Relaxed structures from a DFT study of Nb on Ir's site at the 1/2⟨110⟩ 60° dislocation in Ir (Fm-3m)

They can include metastable forms and reference structures, such as a clean host or a free molecule. Learned potentials proposed many of the starting structures, and made any amorphous part.

The defect in the dipole's cell (Ir629Nb), relaxed in PBEsol with the first 426 atoms held:
630
Lattice="41.2196 0 -0.6772 1.2199 26.5685 0.7014 0 0 8.1259" pbc="T T T"
Ir 24.336 1.26 -0.314
Ir 26.027 3.374 -0.24
Ir 32.51 5.323 -0.163
Ir 27.737 5.492 -0.171
Ir 22.82 5.698 -0.175
Ir 40.429 3.069 -0.131
Ir 37.247 5.254 -0.142
Ir 34.148 7.5 -0.118
Ir 38.822 7.468 -0.115
Ir 29.502 7.641 -0.119
Ir 24.94 7.872 -0.109
Ir 20.484 8.04 -0.073
Ir 35.735 9.694 -0.085
Ir 40.367 9.702 -0.11
Ir 31.114 9.81 -0.072
Ir 26.536 10.019 -0.053
Ir 16.011 7.983 0.024
Ir 21.998 10.23 -0.01
Ir 28.119 12.183 -0.007
Ir 23.564 12.403 0.025
Ir 17.475 10.246 0.074
Ir 19.005 12.484 0.07
Ir 25.146 14.57 0.064
Ir 15.953 14.682 0.139
Ir 20.551 14.695 0.09
Ir 22.118 16.889 0.12
Ir 12.946 10.178 0.213
Ir 14.444 12.432 0.158
Ir 11.351 14.57 0.23
Ir 23.715 19.074 0.159
Ir 11.497 7.925 0.259
Ir 9.859 12.287 0.304
Ir 23.893 25.694 0.313
Ir 8.376 9.992 0.387
Ir 5.27 12.09 0.448
Ir 6.76 14.384 0.36
Ir 2.274 7.549 0.544
Ir 6.922 7.704 0.468
Ir 3.773 9.811 0.503
Ir 2.463 0.949 0.604
Ir 3.997 3.19 0.607
Ir 0.762 5.301 0.563
Ir 5.506 5.436 0.586
Ir 0.671 11.952 0.553
Ir 7.292 1.122 0.678
Ir 8.803 3.365 0.669
Ir 10.305 5.602 0.677
Ir 12.145 1.304 0.775
Ir 17.028 1.386 0.948
Ir 13.699 3.519 0.879
Ir 21.9 1.357 1.022
Ir 18.641 3.585 1.041
Ir 23.597 3.489 1.104
Ir 15.245 5.711 1.092
Ir 34.88 5.274 1.2
Ir 39.614 5.263 1.228
Ir 30.131 5.398 1.186
Ir 25.317 5.599 1.183
Ir 20.22 5.746 1.175
Ir 36.484 7.469 1.239
Ir 41.159 7.496 1.235
Ir 31.819 7.558 1.235
Ir 27.206 7.746 1.238
Ir 18.258 8.008 1.315
Ir 22.705 7.995 1.259
Ir 33.421 9.737 1.276
Ir 38.051 9.682 1.26
Ir 28.818 9.905 1.289
Ir 24.265 10.141 1.319
Ir 19.733 10.259 1.379
Ir 25.842 12.299 1.363
Ir 21.284 12.469 1.398
Ir 22.851 14.649 1.43
Ir 5.482 23.209 1.39
Ir 6.988 25.452 1.382
Ir 13.752 7.978 1.495
Ir 15.216 10.219 1.49
Ir 16.726 12.467 1.462
Ir 13.652 14.636 1.533
Ir 18.251 14.704 1.465
Ir 24.428 16.827 1.468
Ir 15.171 16.891 1.512
Ir 19.802 16.921 1.481
Ir 12.038 19.034 1.535
Ir 16.707 19.131 1.51
Ir 21.382 19.122 1.511
Ir 8.789 21.141 1.481
Ir 13.537 21.285 1.504
Ir 18.272 21.353 1.531
Ir 10.291 23.387 1.456
Ir 15.081 23.522 1.514
Ir 11.82 25.629 1.454
Ir 12.154 12.372 1.579
Ir 9.054 14.484 1.645
Ir 10.546 16.768 1.584
Ir 7.398 18.868 1.626
Ir 23.007 21.306 1.554
Ir 24.653 23.467 1.613
Ir 19.867 23.557 1.579
Ir 16.652 25.742 1.564
Ir 21.483 25.749 1.647
Ir 9.222 7.81 1.74
Ir 10.664 10.097 1.656
Ir 7.565 12.187 1.735
Ir 5.95 16.577 1.71
Ir 6.079 9.893 1.807
Ir 4.466 14.286 1.794
Ir 1.602 3.119 1.934
Ir 3.131 5.362 1.928
Ir 4.603 7.618 1.871
Ir 1.461 9.747 1.895
Ir 2.972 12.011 1.86
Ir 4.875 1.031 1.997
Ir 6.399 3.274 1.99
Ir 7.892 5.521 1.958
Ir 9.719 1.218 2.072
Ir 11.224 3.461 2.081
Ir 14.583 1.353 2.225
Ir 19.468 1.397 2.347
Ir 16.165 3.555 2.34
Ir 12.782 5.647 2.277
Ir 24.336 1.26 2.395
Ir 21.138 3.581 2.435
Ir 26.027 3.374 2.469
Ir 32.51 5.323 2.546
Ir 27.737 5.492 2.538
Ir 17.706 5.741 2.507
Ir 22.82 5.698 2.534
Ir 40.429 3.069 2.577
Ir 37.247 5.254 2.567
Ir 34.148 7.5 2.59
Ir 38.822 7.468 2.594
Ir 29.502 7.641 2.589
Ir 24.94 7.872 2.6
Ir 20.484 8.04 2.636
Ir 35.735 9.694 2.624
Ir 40.367 9.702 2.598
Ir 31.114 9.81 2.636
Ir 16.011 7.983 2.732
Ir 26.536 10.019 2.656
Ir 21.998 10.23 2.698
Ir 28.119 12.183 2.702
Ir 23.564 12.403 2.733
Ir 4.559 25.355 2.693
Ir 17.475 10.246 2.783
Ir 19.005 12.484 2.778
Ir 25.146 14.57 2.772
Ir 15.953 14.682 2.848
Ir 20.551 14.695 2.799
Ir 17.486 16.921 2.847
Ir 22.118 16.889 2.828
Ir 6.395 21.055 2.807
Ir 11.166 21.22 2.848
Ir 7.888 23.301 2.78
Ir 12.688 23.464 2.837
Ir 9.407 25.544 2.772
Ir 12.946 10.178 2.922
Ir 14.444 12.432 2.867
Ir 11.351 14.57 2.938
Ir 12.857 16.839 2.896
Ir 9.711 18.96 2.923
Ir 14.371 19.093 2.871
Ir 19.045 19.142 2.863
Ir 23.715 19.074 2.867
Ir 15.905 21.333 2.87
Ir 20.639 21.343 2.898
Ir 17.475 23.554 2.904
Ir 14.233 25.7 2.857
Ir 11.497 7.925 2.968
Ir 9.859 12.287 3.013
Ir 8.244 16.68 2.993
Ir 22.258 23.529 2.953
Ir 23.893 25.694 3.022
Ir 19.07 25.762 2.969
Ir 8.376 9.992 3.096
Ir 6.76 14.384 3.069
Ir 5.106 18.754 3.079
Ir 6.922 7.704 3.177
Ir 3.773 9.811 3.212
Ir 5.27 12.09 3.156
Ir 2.463 0.949 3.312
Ir 3.997 3.19 3.316
Ir 0.762 5.301 3.272
Ir 5.506 5.436 3.295
Ir 2.274 7.549 3.253
Ir 0.671 11.952 3.262
Ir 7.292 1.122 3.386
Ir 8.803 3.365 3.377
Ir 10.305 5.602 3.386
Ir 12.145 1.304 3.484
Ir 13.699 3.519 3.587
Ir 17.028 1.386 3.657
Ir 21.9 1.357 3.731
Ir 18.641 3.585 3.749
Ir 23.597 3.489 3.813
Ir 15.245 5.711 3.801
Ir 34.88 5.274 3.908
Ir 39.614 5.263 3.937
Ir 30.131 5.398 3.894
Ir 25.317 5.599 3.892
Ir 20.22 5.746 3.883
Ir 36.484 7.469 3.947
Ir 41.159 7.496 3.944
Ir 31.819 7.558 3.943
Ir 27.206 7.746 3.947
Ir 18.258 8.008 4.023
Ir 22.705 7.995 3.968
Ir 33.421 9.737 3.985
Ir 38.051 9.682 3.968
Ir 28.818 9.905 3.998
Ir 24.265 10.141 4.028
Ir 19.733 10.259 4.088
Ir 25.842 12.299 4.071
Ir 21.284 12.469 4.106
Ir 22.851 14.649 4.139
Ir 5.482 23.209 4.098
Ir 6.988 25.452 4.091
Ir 13.752 7.978 4.203
Ir 15.216 10.219 4.199
Ir 16.726 12.467 4.17
Ir 13.652 14.636 4.241
Ir 18.251 14.704 4.174
Ir 24.428 16.827 4.177
Ir 15.171 16.891 4.221
Ir 19.802 16.921 4.19
Ir 12.038 19.034 4.244
Ir 16.707 19.132 4.218
Ir 21.382 19.122 4.219
Ir 8.789 21.141 4.19
Ir 13.537 21.285 4.213
Ir 18.272 21.353 4.239
Ir 10.291 23.387 4.164
Ir 15.081 23.522 4.222
Ir 11.82 25.629 4.163
Ir 12.154 12.372 4.288
Ir 10.546 16.768 4.292
Ir 7.398 18.868 4.335
Ir 23.007 21.306 4.263
Ir 24.653 23.467 4.322
Ir 19.867 23.557 4.287
Ir 16.652 25.742 4.273
Ir 9.222 7.81 4.449
Ir 10.664 10.097 4.365
Ir 7.565 12.187 4.444
Ir 9.054 14.484 4.353
Ir 5.95 16.577 4.419
Ir 21.483 25.749 4.355
Ir 6.079 9.893 4.516
Ir 4.466 14.286 4.503
Ir 1.602 3.119 4.642
Ir 3.131 5.362 4.637
Ir 4.603 7.618 4.579
Ir 1.461 9.747 4.604
Ir 2.972 12.011 4.569
Ir 4.875 1.031 4.705
Ir 6.399 3.274 4.699
Ir 7.892 5.521 4.667
Ir 9.719 1.218 4.78
Ir 11.224 3.461 4.79
Ir 14.583 1.353 4.933
Ir 16.165 3.555 5.048
Ir 12.782 5.647 4.985
Ir 24.336 1.26 5.103
Ir 19.468 1.397 5.056
Ir 21.138 3.581 5.144
Ir 26.027 3.374 5.178
Ir 27.737 5.492 5.246
Ir 17.706 5.741 5.216
Ir 22.82 5.698 5.243
Ir 40.429 3.069 5.286
Ir 32.51 5.323 5.254
Ir 37.247 5.254 5.275
Ir 34.148 7.5 5.299
Ir 38.822 7.468 5.302
Ir 29.502 7.641 5.298
Ir 24.94 7.872 5.308
Ir 20.484 8.04 5.344
Ir 35.735 9.694 5.333
Ir 40.367 9.702 5.307
Ir 31.114 9.81 5.345
Ir 16.011 7.983 5.441
Ir 26.536 10.019 5.365
Ir 21.998 10.23 5.407
Ir 28.119 12.183 5.411
Ir 23.564 12.403 5.442
Ir 4.559 25.355 5.402
Ir 17.475 10.246 5.492
Ir 19.005 12.484 5.487
Ir 25.146 14.57 5.481
Ir 20.551 14.695 5.508
Ir 22.118 16.889 5.537
Ir 6.395 21.055 5.516
Ir 7.888 23.301 5.489
Ir 12.688 23.464 5.546
Ir 9.407 25.544 5.481
Ir 12.946 10.178 5.63
Ir 14.444 12.432 5.576
Ir 11.351 14.57 5.647
Ir 15.953 14.682 5.556
Ir 12.857 16.839 5.605
Ir 17.486 16.921 5.556
Ir 9.711 18.96 5.631
Ir 14.371 19.093 5.58
Ir 19.045 19.142 5.572
Ir 23.715 19.074 5.576
Ir 11.166 21.22 5.557
Ir 15.905 21.333 5.579
Ir 20.639 21.343 5.607
Ir 17.475 23.554 5.613
Ir 14.233 25.7 5.565
Ir 11.497 7.925 5.676
Ir 9.859 12.287 5.722
Ir 8.244 16.68 5.702
Ir 22.258 23.529 5.662
Ir 23.893 25.694 5.73
Ir 19.07 25.762 5.678
Ir 8.376 9.992 5.804
Ir 6.76 14.384 5.778
Ir 5.106 18.754 5.788
Ir 6.922 7.704 5.885
Ir 3.773 9.811 5.921
Ir 5.27 12.09 5.865
Ir 2.463 0.949 6.021
Ir 3.997 3.19 6.024
Ir 0.762 5.301 5.981
Ir 5.506 5.436 6.003
Ir 2.274 7.549 5.961
Ir 0.671 11.952 5.971
Ir 7.292 1.122 6.095
Ir 8.803 3.365 6.086
Ir 10.305 5.602 6.094
Ir 12.145 1.304 6.192
Ir 13.699 3.519 6.296
Ir 17.028 1.386 6.366
Ir 21.9 1.357 6.439
Ir 23.597 3.489 6.521
Ir 18.641 3.585 6.458
Ir 15.245 5.711 6.509
Ir 34.88 5.274 6.617
Ir 39.614 5.263 6.645
Ir 30.131 5.398 6.603
Ir 25.317 5.599 6.6
Ir 20.22 5.746 6.592
Ir 36.484 7.469 6.656
Ir 41.159 7.496 6.652
Ir 31.819 7.558 6.652
Ir 27.206 7.746 6.655
Ir 18.258 8.008 6.732
Ir 22.705 7.995 6.677
Ir 33.421 9.737 6.694
Ir 38.051 9.682 6.677
Ir 28.818 9.905 6.707
Ir 24.265 10.141 6.737
Ir 19.733 10.259 6.796
Ir 25.842 12.299 6.78
Ir 21.284 12.469 6.815
Ir 22.851 14.649 6.848
Ir 5.482 23.209 6.807
Ir 6.988 25.452 6.799
Ir 13.752 7.978 6.912
Ir 15.216 10.219 6.908
Ir 16.726 12.467 6.879
Ir 18.251 14.704 6.882
Ir 24.428 16.827 6.886
Ir 15.171 16.891 6.929
Ir 19.802 16.921 6.899
Ir 16.707 19.132 6.927
Ir 21.382 19.122 6.928
Ir 8.789 21.141 6.899
Ir 13.537 21.285 6.922
Ir 18.272 21.353 6.948
Ir 10.291 23.387 6.873
Ir 15.081 23.522 6.931
Ir 11.82 25.629 6.871
Ir 12.154 12.372 6.997
Ir 13.652 14.636 6.95
Ir 10.546 16.768 7.001
Ir 7.398 18.868 7.043
Ir 12.038 19.034 6.952
Ir 23.007 21.306 6.971
Ir 24.653 23.467 7.03
Ir 19.867 23.557 6.996
Ir 16.652 25.742 6.982
Ir 10.664 10.097 7.074
Ir 9.054 14.484 7.062
Ir 5.95 16.577 7.128
Ir 21.483 25.749 7.064
Ir 9.222 7.81 7.158
Ir 6.079 9.893 7.224
Ir 7.565 12.187 7.153
Ir 4.466 14.286 7.211
Ir 3.131 5.362 7.346
Ir 4.603 7.618 7.288
Ir 1.461 9.747 7.313
Ir 2.972 12.011 7.277
Ir 4.875 1.031 7.414
Ir 1.602 3.119 7.351
Ir 6.399 3.274 7.407
Ir 7.892 5.521 7.376
Ir 9.719 1.218 7.489
Ir 11.224 3.461 7.498
Ir 14.583 1.353 7.642
Ir 12.782 5.647 7.694
Ir 19.468 1.397 7.765
Ir 16.165 3.555 7.757
Ir 21.138 3.581 7.852
Ir 17.706 5.741 7.925
Ir 4.559 25.355 8.11
Ir 6.395 21.055 8.225
Ir 7.888 23.301 8.198
Ir 9.407 25.544 8.19
Ir 12.857 16.839 8.313
Ir 17.486 16.921 8.265
Ir 9.711 18.96 8.34
Ir 14.371 19.093 8.289
Ir 19.045 19.142 8.28
Ir 11.166 21.22 8.266
Ir 15.905 21.333 8.287
Ir 20.639 21.343 8.316
Ir 12.688 23.464 8.254
Ir 17.475 23.554 8.321
Ir 14.233 25.7 8.274
Ir 8.244 16.68 8.411
Ir 22.258 23.529 8.371
Ir 19.07 25.762 8.387
Ir 5.106 18.754 8.497
Ir 34.022 0.87 -0.259
Ir 29.192 1.039 -0.291
Ir 38.851 0.856 -0.186
Ir 35.644 3.057 -0.191
Ir 30.855 3.171 -0.223
Ir 37.293 11.9 -0.064
Ir 38.823 14.134 -0.055
Ir 40.334 16.38 -0.077
Ir 41.8 18.624 -0.06
Ir 32.692 11.982 -0.033
Ir 34.264 14.155 0.002
Ir 29.707 14.349 0.036
Ir 35.821 16.351 0.026
Ir 31.285 16.506 0.08
Ir 26.728 16.741 0.108
Ir 37.282 18.641 0.101
Ir 32.879 18.661 0.143
Ir 28.343 18.903 0.158
Nb 35.237 20.812 0.211
Ir 30.189 21.051 0.212
Ir 25.38 21.24 0.207
Ir 40.24 20.883 0.278
Ir 36.819 23.003 0.335
Ir 31.914 23.155 0.284
Ir 27.055 23.38 0.269
Ir 28.733 25.498 0.338
Ir 3.664 16.477 0.444
Ir 38.503 25.239 0.439
Ir 33.603 25.276 0.369
Ir 2.172 14.21 0.515
Ir 41.781 23.071 0.479
Ir 36.431 0.846 1.125
Ir 31.61 0.944 1.074
Ir 26.766 1.15 1.052
Ir 33.253 3.098 1.144
Ir 28.448 3.265 1.123
Ir 38.035 3.05 1.189
Ir 34.991 11.922 1.308
Ir 39.59 11.914 1.265
Ir 30.399 12.07 1.334
Ir 36.547 14.118 1.329
Ir 41.103 14.161 1.253
Ir 38.075 16.364 1.334
Ir 3.974 20.987 1.34
Ir 2.131 25.28 1.274
Ir 31.982 14.231 1.374
Ir 27.43 14.466 1.406
Ir 33.551 16.389 1.41
Ir 39.537 18.623 1.399
Ir 29.014 16.633 1.451
Ir 35.071 18.53 1.511
Ir 30.622 18.788 1.507
Ir 26.037 19 1.513
Ir 32.64 20.941 1.572
Ir 37.784 20.868 1.597
Ir 27.768 21.153 1.562
Ir 29.476 23.273 1.629
Ir 34.349 23.036 1.654
Ir 39.321 23.037 1.748
Ir 36.03 25.216 1.746
Ir 31.166 25.383 1.705
Ir 26.309 25.605 1.682
Ir 2.837 18.654 1.848
Ir 0.052 0.89 1.907
Ir 1.384 16.409 1.882
Ir 40.915 25.241 1.857
Ir 34.023 0.875 2.448
Ir 29.188 1.042 2.417
Ir 1.497 20.938 2.443
Ir 38.85 0.855 2.523
Ir 35.644 3.058 2.518
Ir 30.857 3.167 2.488
Ir 37.293 11.899 2.645
Ir 40.337 16.381 2.631
Ir 41.803 18.62 2.644
Ir 32.691 11.979 2.676
Ir 34.262 14.147 2.711
Ir 38.824 14.134 2.653
Ir 29.708 14.35 2.744
Ir 35.829 16.312 2.741
Ir 3.052 23.12 2.666
Ir 31.286 16.508 2.789
Ir 26.727 16.74 2.816
Ir 32.858 18.647 2.85
Ir 37.298 18.586 2.802
Ir 28.34 18.902 2.864
Ir 35.247 20.854 2.895
Ir 30.144 21.048 2.93
Ir 25.382 21.241 2.916
Ir 40.288 20.886 3
Ir 36.832 23.01 3.045
Ir 31.906 23.153 2.995
Ir 27.055 23.381 2.977
Ir 28.733 25.499 3.046
Ir 38.466 25.211 3.141
Ir 33.587 25.298 3.09
Ir 2.172 14.21 3.223
Ir 3.663 16.477 3.152
Ir 41.802 23.08 3.191
Ir 36.432 0.845 3.832
Ir 31.61 0.94 3.786
Ir 26.766 1.15 3.761
Ir 28.446 3.265 3.831
Ir 38.034 3.049 3.898
Ir 33.252 3.099 3.853
Ir 34.991 11.92 4.017
Ir 39.59 11.917 3.974
Ir 30.4 12.072 4.042
Ir 36.548 14.114 4.042
Ir 41.104 14.161 3.962
Ir 38.085 16.359 4.045
Ir 3.97 20.986 4.049
Ir 2.137 25.284 3.982
Ir 31.983 14.235 4.083
Ir 27.43 14.466 4.114
Ir 33.554 16.396 4.12
Ir 39.545 18.624 4.106
Ir 29.013 16.632 4.16
Ir 35.081 18.566 4.189
Ir 30.616 18.788 4.217
Ir 26.035 18.999 4.222
Ir 32.628 20.932 4.278
Ir 37.799 20.859 4.293
Ir 27.761 21.153 4.273
Ir 29.469 23.278 4.339
Ir 34.341 23.04 4.364
Ir 31.157 25.386 4.413
Ir 26.309 25.605 4.391
Ir 39.329 23.041 4.458
Ir 36.026 25.215 4.454
Ir 0.051 0.89 4.615
Ir 1.385 16.409 4.591
Ir 2.838 18.652 4.557
Ir 40.916 25.243 4.562
Ir 29.188 1.042 5.128
Ir 34.023 0.874 5.16
Ir 38.851 0.856 5.23
Ir 35.644 3.058 5.226
Ir 30.856 3.168 5.193
Ir 1.501 20.938 5.155
Ir 40.338 16.379 5.341
Ir 37.292 11.899 5.352
Ir 32.691 11.98 5.384
Ir 34.262 14.149 5.42
Ir 38.824 14.133 5.364
Ir 35.829 16.323 5.43
Ir 41.804 18.618 5.357
Ir 3.051 23.123 5.374
Ir 29.708 14.35 5.453
Ir 31.285 16.508 5.498
Ir 26.726 16.74 5.525
Ir 37.298 18.59 5.513
Ir 32.857 18.646 5.561
Ir 28.339 18.903 5.577
Ir 30.144 21.047 5.619
Ir 25.382 21.24 5.623
Ir 35.251 20.867 5.66
Ir 40.287 20.883 5.689
Ir 31.902 23.152 5.7
Ir 27.055 23.381 5.687
Ir 36.836 23.019 5.756
Ir 33.583 25.298 5.776
Ir 28.733 25.498 5.757
Ir 2.171 14.211 5.933
Ir 3.663 16.477 5.861
Ir 41.795 23.08 5.899
Ir 38.467 25.215 5.852
Ir 36.431 0.846 6.54
Ir 31.61 0.943 6.497
Ir 26.766 1.15 6.47
Ir 28.448 3.265 6.54
Ir 38.035 3.05 6.606
Ir 33.253 3.097 6.562
Ir 34.991 11.922 6.726
Ir 39.59 11.913 6.683
Ir 41.102 14.161 6.671
Ir 2.137 25.284 6.691
Ir 30.399 12.07 6.75
Ir 36.546 14.118 6.751
Ir 31.981 14.233 6.792
Ir 27.43 14.467 6.823
Ir 33.552 16.391 6.83
Ir 38.078 16.362 6.754
Ir 39.537 18.633 6.82
Ir 3.967 20.987 6.755
Ir 29.014 16.633 6.868
Ir 35.076 18.531 6.857
Ir 30.624 18.791 6.926
Ir 26.036 19 6.931
Ir 32.637 20.944 6.983
Ir 37.787 20.876 6.994
Ir 27.766 21.153 6.985
Ir 29.474 23.273 7.049
Ir 34.357 23.04 7.083
Ir 31.164 25.383 7.122
Ir 26.309 25.605 7.1
Ir 39.324 23.045 7.167
Ir 36.032 25.217 7.164
Ir 0.053 0.891 7.324
Ir 1.384 16.41 7.302
Ir 2.837 18.653 7.267
Ir 40.92 25.244 7.27
Ir 1.488 20.938 7.86
Ir 3.046 23.119 8.084
